Relaxed structures: Ca3InO

In Ca3InO, every In atom was replaced by Al, Ga or Sn. Each began in the structure of Ca3InO, and the atoms and the lattice relaxed within its symmetry.

Ca3InO (Pm-3m), relaxed in LDA (ABINIT):
{"group": "Pm-3m", "cell": {"a": 4.741}, "sites": [["Ca", "3c", 0, 0.5, 0.5], ["In", "1a", 0, 0, 0], ["O", "1b", 0.5, 0.5, 0.5]]}

Ca3InO (Pm-3m), relaxed in r2SCAN+rVV10 (VASP):
{"group": "Pm-3m", "cell": {"a": 4.853}, "sites": [["Ca", "3c", 0, 0.5, 0.5], ["In", "1a", 0, 0, 0], ["O", "1b", 0.5, 0.5, 0.5]]}

Ca3AlO (Pm-3m), relaxed in LDA (ABINIT):
{"group": "Pm-3m", "cell": {"a": 4.712}, "sites": [["Al", "1a", 0, 0, 0], ["Ca", "3c", 0, 0.5, 0.5], ["O", "1b", 0.5, 0.5, 0.5]]}

Ca3AlO (Pm-3m), relaxed in r2SCAN+rVV10 (VASP):
{"group": "Pm-3m", "cell": {"a": 4.818}, "sites": [["Al", "1a", 0, 0, 0], ["Ca", "3c", 0, 0.5, 0.5], ["O", "1b", 0.5, 0.5, 0.5]]}

Ca3GaO (Pm-3m), relaxed in r2SCAN (VASP):
{"group": "Pm-3m", "cell": {"a": 4.784}, "sites": [["Ca", "3c", 0, 0.5, 0.5], ["Ga", "1a", 0, 0, 0], ["O", "1b", 0.5, 0.5, 0.5]]}

Ca3GaO (Pm-3m), relaxed in LDA (ABINIT):
{"group": "Pm-3m", "cell": {"a": 4.662}, "sites": [["Ca", "3c", 0, 0.5, 0.5], ["Ga", "1a", 0, 0, 0], ["O", "1b", 0.5, 0.5, 0.5]]}

Ca3GaO (Pm-3m), relaxed in r2SCAN+rVV10 (VASP):
{"group": "Pm-3m", "cell": {"a": 4.766}, "sites": [["Ca", "3c", 0, 0.5, 0.5], ["Ga", "1a", 0, 0, 0], ["O", "1b", 0.5, 0.5, 0.5]]}

Ca3SnO (Pm-3m), relaxed in r2SCAN+rVV10 (VASP):
{"group": "Pm-3m", "cell": {"a": 4.812}, "sites": [["Ca", "3c", 0, 0.5, 0.5], ["O", "1b", 0.5, 0.5, 0.5], ["Sn", "1a", 0, 0, 0]]}

Ca3AlO (Pm-3m), held on the lattice of Ca3InO, relaxed in r2SCAN (VASP):
{"group": "Pm-3m", "cell": {"a": 4.872}, "sites": [["Al", "1a", 0, 0, 0], ["Ca", "3c", 0, 0.5, 0.5], ["O", "1b", 0.5, 0.5, 0.5]]}

Ca3AlO (Pm-3m), held on the lattice of Ca3InO, relaxed in PBEsol (VASP):
{"group": "Pm-3m", "cell": {"a": 4.825}, "sites": [["Al", "1a", 0, 0, 0], ["Ca", "3c", 0, 0.5, 0.5], ["O", "1b", 0.5, 0.5, 0.5]]}

Ca3AlO (Pm-3m), held on the lattice of Ca3InO, relaxed in LDA (ABINIT):
{"group": "Pm-3m", "cell": {"a": 4.742}, "sites": [["Al", "1a", 0, 0, 0], ["Ca", "3c", 0, 0.5, 0.5], ["O", "1b", 0.5, 0.5, 0.5]]}

Ca3AlO (Pm-3m), held on the lattice of Ca3InO, relaxed in r2SCAN+rVV10 (VASP):
{"group": "Pm-3m", "cell": {"a": 4.853}, "sites": [["Al", "1a", 0, 0, 0], ["Ca", "3c", 0, 0.5, 0.5], ["O", "1b", 0.5, 0.5, 0.5]]}
